Relaxed structures from a DFT study of these cases:
- N on Si's site near the interface of pseudomorphic Si0.75Ge0.25 on Si(001)
- N on Si's site with added H near the interface of pseudomorphic Si0.75Ge0.25 on Si(001)

They can include metastable forms and reference structures, such as a clean host or a free molecule. Learned potentials proposed many of the starting structures, and made any amorphous part.

A periodic cell (Ge30NSi209, net moment 1 μB), relaxed in r2SCAN:
240
Lattice="12.174 0 0 0 12.174 0 0 0 32.9198" pbc="T T T"
Si 7.91 0.608 0.684
Si 11.556 1.864 0.69
Si 3.034 3.041 0.709
Si 6.677 4.295 0.688
Ge 10.34 5.484 0.713
Si 1.828 6.694 0.708
Si 5.47 7.937 0.702
Ge 9.119 9.144 0.71
Ge 0.626 10.319 0.688
Si 4.266 11.574 0.711
Ge 0.009 0.033 2.087
Si 3.657 1.222 2.081
Ge 7.308 2.449 2.084
Si 10.965 3.64 2.107
Si 2.405 4.857 2.064
Si 6.104 6.116 2.055
Si 9.748 7.316 2.12
Si 1.228 8.488 2.109
Si 4.856 9.746 2.087
Si 8.471 10.985 2.087
Ge 4.25 5.497 3.442
Si 7.911 6.709 3.441
Si 1.863 0.61 3.47
Si 5.47 1.797 3.464
Si 9.162 3.028 3.482
Si 0.603 4.274 3.464
Si 11.581 7.894 3.479
Si 3.041 9.135 3.469
Si 6.671 10.351 3.464
Ge 10.307 11.566 3.499
Si 6.09 0 4.845
Si 3.613 7.316 4.848
Si 7.295 8.512 4.798
Si 10.974 9.706 4.835
Si 2.467 10.971 4.83
Si 9.723 1.239 4.9
Ge 1.211 2.432 4.875
Ge 4.871 3.623 4.882
Ge 8.533 4.875 4.86
Si 0.005 6.074 4.864
Si 7.892 0.628 6.231
Si 1.827 6.672 6.234
Ge 5.482 7.871 6.216
Ge 9.137 9.069 6.21
Ge 0.624 10.355 6.231
Si 4.266 11.604 6.209
Si 11.541 1.813 6.281
Si 3.035 3.038 6.293
Si 6.71 4.241 6.272
Si 10.385 5.454 6.261
Si 3.662 1.211 7.631
Si 7.308 2.425 7.632
Si 2.434 4.864 7.637
Si 6.081 6.036 7.639
Si 9.724 7.236 7.63
Si 1.214 8.486 7.595
Ge 4.887 9.773 7.611
Ge 8.542 10.961 7.624
Si 0.009 0.012 7.655
Si 10.962 3.636 7.651
Si 1.847 0.604 9.008
Si 5.484 1.833 8.996
Si 9.131 3.01 9.012
Si 0.62 4.244 9.015
Si 4.266 5.42 9.01
Si 7.907 6.631 8.989
Ge 11.561 7.894 9.013
Ge 3.015 9.123 9.014
Si 6.717 10.336 9.016
Si 10.383 11.552 9.032
Ge 6.125 0.006 10.396
Si 9.739 1.185 10.38
Si 1.262 2.427 10.374
Si 4.872 3.615 10.406
Si 8.489 4.823 10.37
Si 0.031 6.053 10.397
Ge 3.667 7.248 10.425
Ge 7.318 8.483 10.393
Si 10.962 9.738 10.423
Si 2.398 10.959 10.399
Ge 10.326 5.483 11.748
Si 7.961 0.603 11.805
Ge 11.6 1.763 11.755
Si 3.053 3.003 11.786
Si 6.694 4.234 11.776
Si 1.817 6.642 11.806
Si 5.506 7.85 11.818
Si 9.146 9.133 11.791
Si 0.62 10.31 11.784
Ge 4.246 11.54 11.799
Si 7.332 2.429 13.146
Si 1.25 8.492 13.142
Si 3.611 1.185 13.194
Ge 10.962 3.624 13.178
Si 2.463 4.828 13.155
Si 6.104 6.043 13.186
Si 9.708 7.311 13.158
Ge 4.91 9.676 13.235
Si 8.536 10.94 13.168
Si 0.019 12.101 13.177
Ge 5.49 1.794 14.544
Si 0.662 4.206 14.512
Si 4.266 5.449 14.546
Ge 11.566 7.911 14.528
Si 10.359 11.527 14.524
Si 1.819 0.496 14.573
Si 9.107 3.052 14.556
Si 7.921 6.683 14.556
Si 3.027 9.07 14.58
Si 6.778 10.31 14.61
Ge 9.717 1.187 15.913
Ge 1.238 2.377 15.925
Si 4.895 3.654 15.931
Si 8.539 4.876 15.929
Ge 0.046 6.016 15.913
Si 3.669 7.267 15.934
Si 10.947 9.746 15.931
Si 6.084 12.114 15.945
Si 7.386 8.478 15.995
Si 2.392 10.846 15.988
Si 7.882 0.563 17.314
Si 11.563 1.773 17.307
Si 3.097 3.014 17.292
Si 6.722 4.262 17.288
Si 10.373 5.441 17.305
Si 1.859 6.659 17.319
Si 5.499 7.897 17.287
Si 4.239 11.512 17.287
Si 9.247 9.064 17.394
Si 0.543 10.219 17.39
Si 3.66 1.182 18.645
Si 7.31 2.424 18.648
Si 10.978 3.61 18.641
Si 2.502 4.838 18.642
Si 6.199 6.114 18.654
Si 4.772 9.681 18.655
Si 8.493 10.912 18.669
Si 12.152 12.125 18.665
Si 10.112 7.272 18.782
Si 0.95 8.277 18.783
N 11.723 7.459 19.656
Si 1.809 0.611 19.998
Si 5.478 1.823 20.006
Si 9.133 3.061 20.005
Si 0.631 4.28 19.97
Si 4.329 5.501 20.001
Si 8.08 6.75 20.01
Si 2.885 9.07 20.013
Si 6.631 10.32 20.009
Si 10.304 11.589 20.021
Si 12.116 6.285 21.021
Si 9.722 1.248 21.376
Si 1.21 2.457 21.352
Si 4.875 3.661 21.359
Si 8.517 4.889 21.361
Si 3.66 7.314 21.361
Si 7.315 8.529 21.366
Si 2.41 10.958 21.361
Si 6.077 12.173 21.364
Si 10.898 9.884 21.477
Si 10.387 5.602 22.585
Si 1.731 6.772 22.585
Si 7.897 0.628 22.726
Si 11.558 1.867 22.714
Si 3.03 3.075 22.706
Si 6.69 4.282 22.72
Si 5.48 7.931 22.718
Si 0.598 10.406 22.749
Si 4.241 11.581 22.714
Si 9.097 9.177 22.756
Si 10.973 3.753 24.001
Si 2.363 4.935 23.996
Si 12.162 0.06 24.101
Si 3.638 1.248 24.071
Si 7.296 2.462 24.078
Si 6.073 6.108 24.077
Si 9.734 7.333 24.058
Si 1.201 8.55 24.055
Si 4.864 9.762 24.076
Si 8.501 11.002 24.111
Si 1.822 0.653 25.45
Si 5.464 1.856 25.433
Si 9.144 3.109 25.39
Si 0.596 4.306 25.416
Si 4.207 5.521 25.388
Si 7.908 6.718 25.426
Si 11.554 7.944 25.427
Si 3.029 9.153 25.423
Si 6.672 10.382 25.455
Si 10.339 11.606 25.451
Si 6.066 0.037 26.807
Si 9.738 1.28 26.782
Si 1.207 2.484 26.794
Si 4.832 3.693 26.767
Si 8.511 4.897 26.79
Si 12.161 6.121 26.794
Si 3.636 7.331 26.786
Si 7.3 8.546 26.793
Si 10.95 9.769 26.798
Si 2.425 10.984 26.79
Si 7.905 0.652 28.145
Si 6.668 4.288 28.136
Si 5.469 7.93 28.145
Si 11.56 1.866 28.159
Si 3.033 3.08 28.158
Si 10.336 5.502 28.155
Si 1.816 6.724 28.156
Si 9.123 9.158 28.157
Si 0.604 10.374 28.157
Si 4.244 11.591 28.164
Si 12.17 0.03 29.514
Si 3.637 1.248 29.522
Si 7.28 2.465 29.513
Si 10.947 3.683 29.53
Si 2.428 4.901 29.523
Si 6.07 6.106 29.513
Si 9.727 7.326 29.516
Si 1.214 8.549 29.521
Si 4.865 9.755 29.509
Si 8.516 10.994 29.511
Si 1.818 0.63 30.887
Si 5.465 1.846 30.891
Si 9.111 3.062 30.879
Si 0.609 4.285 30.887
Si 4.252 5.499 30.891
Si 7.896 6.713 30.873
Si 11.558 7.926 30.872
Si 3.049 9.143 30.881
Si 6.689 10.371 30.872
Si 10.346 11.594 30.875
Si 6.08 0.013 32.25
Si 9.733 1.237 32.25
Si 8.489 4.884 32.233
Si 0.014 6.115 32.244
Si 7.272 8.534 32.232
Si 10.948 9.754 32.215
Si 2.467 10.977 32.234
Si 1.212 2.455 32.252
Si 4.851 3.669 32.259
Si 3.646 7.321 32.263

A periodic cell (Ge30NSi209, net moment 1 μB), relaxed in r2SCAN:
240
Lattice="12.174 0 0 0 12.174 0 0 0 32.9198" pbc="T T T"
Si 7.914 0.6 0.682
Si 11.563 1.854 0.686
Si 3.039 3.032 0.705
Si 6.68 4.286 0.684
Ge 10.344 5.474 0.71
Si 1.83 6.684 0.704
Si 5.47 7.926 0.699
Ge 9.121 9.136 0.709
Ge 0.628 10.311 0.686
Si 4.269 11.566 0.709
Ge 0.012 0.027 2.087
Si 3.659 1.216 2.08
Ge 7.31 2.443 2.082
Si 10.969 3.633 2.105
Si 2.408 4.851 2.061
Si 6.106 6.109 2.053
Si 9.751 7.309 2.118
Si 1.23 8.481 2.106
Si 4.857 9.739 2.085
Si 8.472 10.979 2.087
Ge 4.25 5.498 3.442
Si 7.911 6.71 3.44
Si 1.863 0.611 3.471
Si 5.47 1.798 3.465
Si 9.163 3.029 3.48
Si 0.604 4.275 3.463
Si 11.581 7.895 3.479
Si 3.04 9.136 3.469
Si 6.67 10.353 3.464
Ge 10.306 11.568 3.5
Si 6.088 0.003 4.847
Si 3.613 7.32 4.848
Si 7.295 8.516 4.798
Si 10.973 9.71 4.836
Si 2.466 10.975 4.832
Si 9.721 1.244 4.902
Ge 1.21 2.436 4.877
Ge 4.87 3.627 4.883
Ge 8.532 4.878 4.86
Si 0.005 6.078 4.863
Si 7.888 0.64 6.235
Si 1.824 6.683 6.235
Ge 5.48 7.885 6.218
Ge 9.134 9.081 6.213
Ge 0.62 10.368 6.233
Si 4.262 11.615 6.213
Si 11.535 1.826 6.283
Si 3.031 3.05 6.295
Si 6.707 4.253 6.274
Si 10.382 5.465 6.262
Si 3.657 1.225 7.636
Si 7.303 2.439 7.636
Si 2.429 4.878 7.639
Si 6.078 6.051 7.641
Si 9.721 7.249 7.632
Si 1.211 8.499 7.596
Ge 4.885 9.788 7.616
Ge 8.538 10.976 7.629
Si 0.003 0.027 7.659
Si 10.956 3.651 7.654
Si 1.838 0.627 9.012
Si 5.477 1.854 9.002
Si 9.122 3.033 9.018
Si 0.613 4.265 9.018
Si 4.261 5.442 9.011
Si 7.902 6.651 8.992
Ge 11.556 7.915 9.016
Ge 3.009 9.143 9.017
Si 6.712 10.359 9.023
Si 10.376 11.576 9.04
Ge 6.121 0.031 10.405
Si 9.731 1.213 10.39
Si 1.253 2.452 10.381
Si 4.864 3.641 10.411
Si 8.479 4.848 10.38
Si 0.024 6.076 10.401
Ge 3.66 7.269 10.429
Ge 7.313 8.504 10.398
Si 10.954 9.761 10.427
Si 2.387 10.982 10.399
Si 7.954 0.639 11.82
Ge 11.59 1.797 11.767
Si 3.042 3.042 11.791
Si 6.679 4.264 11.788
Ge 10.318 5.512 11.755
Si 1.808 6.671 11.811
Si 5.498 7.874 11.822
Si 9.138 9.162 11.798
Si 0.61 10.339 11.788
Ge 4.232 11.569 11.798
Si 1.238 8.521 13.148
Si 3.605 1.223 13.187
Si 7.329 2.471 13.167
Ge 10.955 3.662 13.195
Si 2.448 4.863 13.171
Si 6.082 6.07 13.202
Si 9.698 7.34 13.164
Ge 4.894 9.703 13.228
Si 8.529 10.972 13.176
Si 0.011 12.131 13.183
Ge 5.476 1.83 14.549
Si 0.648 4.253 14.538
Ge 11.554 7.945 14.537
Si 10.352 11.559 14.535
Si 1.817 0.542 14.564
Si 9.104 3.104 14.584
Si 4.239 5.491 14.575
Si 7.909 6.708 14.559
Si 3.016 9.1 14.582
Si 6.756 10.345 14.6
Ge 9.714 1.226 15.922
Ge 1.232 2.412 15.931
Si 4.879 3.686 15.941
Ge 0.026 6.065 15.946
Si 10.938 9.776 15.945
Si 6.077 12.147 15.943
Si 8.543 4.935 15.972
Si 3.619 7.311 15.974
Si 7.35 8.506 15.972
Si 2.401 10.895 15.966
Si 7.877 0.592 17.313
Si 11.556 1.828 17.318
Si 3.078 3.057 17.309
Si 6.712 4.282 17.295
Si 5.482 7.918 17.288
Si 4.236 11.547 17.288
Si 10.371 5.532 17.381
Si 1.796 6.734 17.393
Si 9.193 9.099 17.365
Si 0.561 10.292 17.363
Si 3.652 1.214 18.649
Si 4.798 9.714 18.65
Si 7.304 2.439 18.65
Si 10.963 3.657 18.661
Si 2.464 4.882 18.664
Si 6.155 6.119 18.653
Si 8.492 10.935 18.656
Si 12.156 12.168 18.654
Si 9.994 7.389 18.836
Si 0.966 8.446 18.836
Si 1.805 0.646 20.002
Si 5.478 1.826 20.009
Si 9.145 3.006 20.01
Si 0.59 4.373 19.999
Si 4.303 5.507 20.012
Si 8.022 6.719 20.013
N 11.565 7.912 20.002
Si 2.933 9.117 20.013
Si 6.652 10.318 20.008
Si 10.36 11.453 19.998
Si 12.091 6.345 21.172
Si 11.036 9.483 21.173
Si 9.757 1.148 21.354
Si 1.194 2.503 21.351
Si 4.872 3.661 21.361
Si 8.529 4.852 21.36
Si 3.647 7.325 21.365
Si 7.304 8.504 21.367
Si 2.425 10.98 21.361
Si 6.086 12.165 21.359
Si 10.376 5.544 22.636
Si 1.761 6.744 22.64
Si 9.192 9.086 22.642
Si 0.578 10.285 22.637
Si 7.921 0.591 22.711
Si 11.563 1.826 22.701
Si 3.032 3.061 22.708
Si 6.699 4.258 22.719
Si 5.476 7.914 22.724
Si 4.257 11.571 22.717
Si 10.971 3.691 24.018
Si 2.386 4.902 24.023
Si 8.566 10.926 24.028
Si 12.156 12.138 24.02
Si 3.645 1.227 24.066
Si 7.31 2.426 24.067
Si 6.079 6.084 24.077
Si 9.733 7.297 24.066
Si 1.22 8.531 24.066
Si 4.874 9.744 24.075
Si 1.811 0.587 25.4
Si 5.477 1.826 25.424
Si 9.143 3.068 25.401
Si 0.6 4.267 25.416
Si 4.227 5.489 25.403
Si 7.909 6.693 25.432
Si 11.563 7.914 25.423
Si 3.045 9.134 25.43
Si 6.725 10.337 25.406
Si 10.354 11.563 25.419
Si 9.747 1.232 26.768
Si 1.208 2.426 26.765
Si 4.852 3.658 26.77
Si 8.517 4.867 26.789
Si 12.168 6.088 26.79
Si 3.647 7.306 26.787
Si 7.309 8.521 26.79
Si 10.959 9.74 26.789
Si 2.435 10.959 26.787
Si 6.1 12.168 26.772
Si 7.917 0.618 28.136
Si 11.566 1.83 28.146
Si 3.036 3.037 28.136
Si 6.68 4.261 28.141
Si 5.478 7.91 28.144
Si 4.269 11.564 28.142
Si 10.342 5.476 28.153
Si 1.823 6.697 28.151
Si 9.133 9.135 28.154
Si 0.612 10.348 28.151
Si 0.004 0.003 29.51
Si 3.655 1.219 29.508
Si 7.294 2.435 29.508
Si 10.955 3.653 29.519
Si 2.433 4.866 29.506
Si 6.078 6.084 29.511
Si 9.733 7.303 29.513
Si 1.22 8.524 29.516
Si 4.872 9.736 29.505
Si 8.523 10.968 29.51
Si 1.831 0.609 30.876
Si 5.474 1.827 30.884
Si 9.121 3.041 30.875
Si 0.614 4.263 30.878
Si 4.253 5.477 30.881
Si 7.901 6.697 30.872
Si 11.563 7.909 30.869
Si 3.054 9.126 30.877
Si 6.693 10.353 30.871
Si 10.352 11.576 30.873
Si 9.74 1.22 32.249
Si 1.221 2.436 32.245
Si 8.495 4.867 32.229
Si 0.019 6.096 32.238
Si 7.276 8.518 32.231
Si 10.953 9.737 32.214
Si 2.472 10.961 32.231
Si 6.085 12.172 32.248
Si 4.857 3.653 32.253
Si 3.649 7.302 32.255

A periodic cell (Ge30NSi209, charge +1), relaxed in r2SCAN:
240
Lattice="12.174 0 0 0 12.174 0 0 0 32.9198" pbc="T T T"
Si 7.904 0.596 0.685
Si 11.553 1.851 0.689
Si 3.029 3.028 0.709
Si 6.671 4.282 0.687
Ge 10.334 5.471 0.712
Si 1.82 6.68 0.708
Si 5.46 7.921 0.701
Ge 9.111 9.132 0.711
Ge 0.618 10.307 0.69
Si 4.259 11.561 0.713
Ge 0.007 0.025 2.088
Si 3.654 1.213 2.081
Ge 7.305 2.441 2.083
Si 10.964 3.631 2.106
Si 2.403 4.848 2.063
Si 6.101 6.106 2.055
Si 9.746 7.307 2.119
Si 1.226 8.479 2.108
Si 4.852 9.735 2.086
Si 8.468 10.976 2.088
Ge 4.247 5.496 3.442
Si 7.908 6.709 3.439
Si 1.859 0.609 3.471
Si 5.466 1.796 3.464
Si 9.16 3.027 3.479
Si 0.6 4.273 3.463
Si 11.577 7.893 3.478
Si 3.037 9.134 3.469
Si 6.666 10.351 3.463
Ge 10.303 11.567 3.499
Si 6.089 0.003 4.845
Si 3.614 7.32 4.847
Si 7.296 8.516 4.796
Si 10.975 9.71 4.834
Si 2.467 10.974 4.831
Si 9.723 1.243 4.899
Ge 1.212 2.435 4.875
Ge 4.871 3.626 4.881
Ge 8.533 4.878 4.857
Si 0.006 6.077 4.861
Si 7.89 0.641 6.231
Si 1.826 6.683 6.232
Ge 5.483 7.887 6.214
Ge 9.138 9.082 6.208
Ge 0.622 10.368 6.231
Si 4.264 11.617 6.21
Si 11.539 1.824 6.279
Si 3.034 3.05 6.291
Si 6.71 4.253 6.268
Si 10.385 5.464 6.256
Si 3.663 1.227 7.631
Si 7.31 2.442 7.63
Si 10.963 3.651 7.647
Si 2.436 4.878 7.634
Si 6.087 6.054 7.634
Si 9.73 7.251 7.624
Si 1.218 8.501 7.592
Ge 4.893 9.791 7.612
Ge 8.547 10.978 7.622
Si 0.009 0.028 7.655
Si 1.845 0.629 9.007
Si 5.484 1.86 8.995
Si 9.133 3.032 9.009
Si 0.62 4.266 9.01
Si 4.27 5.447 9.001
Si 7.914 6.652 8.982
Ge 11.563 7.917 9.01
Ge 3.018 9.146 9.01
Si 6.723 10.365 9.017
Si 10.383 11.579 9.035
Ge 6.139 0.042 10.397
Si 9.741 1.216 10.385
Si 1.261 2.455 10.374
Si 4.878 3.65 10.401
Si 8.498 4.85 10.365
Si 0.037 6.079 10.392
Ge 3.676 7.273 10.42
Ge 7.332 8.508 10.384
Si 10.966 9.764 10.418
Si 2.401 10.986 10.393
Ge 10.334 5.514 11.744
Si 7.967 0.649 11.822
Ge 11.598 1.802 11.763
Si 3.053 3.056 11.774
Si 6.704 4.264 11.771
Si 1.823 6.673 11.799
Si 5.521 7.874 11.806
Si 9.151 9.166 11.791
Si 0.621 10.346 11.778
Ge 4.251 11.578 11.785
Si 1.255 8.526 13.128
Si 3.633 1.241 13.162
Si 7.35 2.486 13.169
Ge 10.966 3.668 13.191
Si 2.457 4.868 13.165
Si 6.123 6.073 13.178
Si 9.714 7.342 13.151
Ge 4.934 9.711 13.206
Si 8.544 10.975 13.17
Si 0.02 12.135 13.176
Si 1.835 0.583 14.527
Ge 5.492 1.841 14.54
Si 0.655 4.259 14.538
Si 4.283 5.473 14.532
Ge 11.573 7.951 14.518
Si 3.045 9.11 14.542
Si 10.361 11.563 14.535
Si 9.124 3.121 14.595
Si 7.936 6.709 14.556
Si 6.782 10.343 14.608
Ge 9.727 1.232 15.922
Ge 1.24 2.419 15.933
Si 4.893 3.689 15.939
Ge 0.021 6.08 15.94
Si 3.715 7.319 15.892
Si 10.951 9.767 15.933
Si 2.48 10.942 15.893
Si 6.107 12.162 15.93
Si 8.566 4.954 15.993
Si 7.404 8.505 15.979
Si 7.89 0.603 17.314
Si 11.562 1.829 17.322
Si 3.084 3.067 17.309
Si 6.722 4.284 17.297
Si 1.894 6.678 17.282
Si 5.523 7.917 17.278
Si 0.604 10.402 17.258
Si 4.267 11.577 17.279
Si 10.392 5.553 17.427
Si 9.237 9.097 17.409
Si 1.46 8.618 18.475
Si 4.89 9.747 18.611
Si 12.168 0.003 18.671
Si 3.658 1.228 18.651
Si 7.305 2.44 18.656
Si 10.954 3.648 18.669
Si 2.459 4.883 18.679
Si 6.128 6.104 18.655
Si 8.511 10.948 18.652
Si 9.959 7.376 18.961
Si 1.807 0.676 20.008
Si 5.478 1.829 20.016
Si 9.14 2.986 20.024
Si 0.553 4.414 20
Si 4.289 5.501 20.02
Si 7.955 6.688 20.042
Si 3.071 9.175 20.041
Si 6.692 10.327 20.026
Si 10.375 11.406 20.002
N 11.237 7.803 20.249
Si 11.961 6.37 21.208
Si 10.954 9.384 21.206
Si 9.753 1.114 21.36
Si 1.169 2.532 21.357
Si 4.852 3.654 21.373
Si 8.498 4.823 21.383
Si 3.625 7.312 21.372
Si 7.27 8.491 21.391
Si 2.402 11.003 21.367
Si 6.072 12.164 21.368
Si 1.705 6.764 22.627
Si 0.551 10.241 22.621
Si 7.905 0.583 22.722
Si 11.547 1.815 22.706
Si 3.01 3.062 22.716
Si 6.669 4.244 22.739
Si 10.322 5.501 22.696
Si 5.44 7.91 22.745
Si 9.129 9.082 22.701
Si 4.239 11.571 22.729
Si 2.349 4.909 24.012
Si 12.134 12.112 24.005
Si 3.621 1.226 24.074
Si 7.287 2.414 24.081
Si 10.941 3.656 24.051
Si 6.053 6.077 24.09
Si 9.697 7.282 24.1
Si 1.199 8.526 24.087
Si 4.845 9.743 24.092
Si 8.527 10.929 24.063
Si 1.786 0.569 25.397
Si 5.452 1.817 25.435
Si 9.113 3.049 25.425
Si 0.579 4.259 25.424
Si 4.193 5.488 25.404
Si 11.538 7.905 25.438
Si 3.023 9.13 25.449
Si 6.69 10.333 25.431
Si 10.336 11.555 25.427
Si 7.875 6.683 25.459
Si 9.729 1.218 26.785
Si 1.188 2.413 26.765
Si 4.825 3.655 26.771
Si 8.493 4.856 26.806
Si 12.148 6.079 26.799
Si 3.626 7.299 26.798
Si 7.283 8.516 26.809
Si 10.94 9.734 26.8
Si 2.413 10.956 26.799
Si 6.072 12.164 26.791
Si 7.897 0.608 28.148
Si 3.015 3.026 28.139
Si 6.654 4.253 28.149
Si 11.55 1.825 28.154
Si 10.323 5.469 28.162
Si 1.803 6.689 28.16
Si 5.454 7.903 28.159
Si 9.113 9.13 28.164
Si 0.592 10.343 28.161
Si 4.245 11.558 28.157
Si 12.163 -0.001 29.518
Si 3.638 1.215 29.518
Si 7.276 2.428 29.515
Si 10.941 3.647 29.527
Si 2.416 4.857 29.51
Si 6.061 6.077 29.52
Si 9.718 7.298 29.52
Si 1.204 8.518 29.524
Si 4.853 9.73 29.517
Si 8.507 10.961 29.521
Si 1.815 0.604 30.884
Si 5.459 1.821 30.892
Si 9.105 3.036 30.879
Si 0.6 4.257 30.884
Si 4.237 5.468 30.887
Si 7.887 6.691 30.877
Si 11.549 7.903 30.875
Si 3.037 9.12 30.885
Si 6.677 10.347 30.879
Si 10.337 11.572 30.88
Si 8.485 4.862 32.233
Si 0.009 6.092 32.242
Si 7.265 8.513 32.236
Si 10.942 9.734 32.218
Si 2.461 10.957 32.237
Si 9.729 1.217 32.253
Si 1.21 2.432 32.25
Si 4.847 3.648 32.258
Si 3.637 7.296 32.26
Si 6.074 12.167 32.254
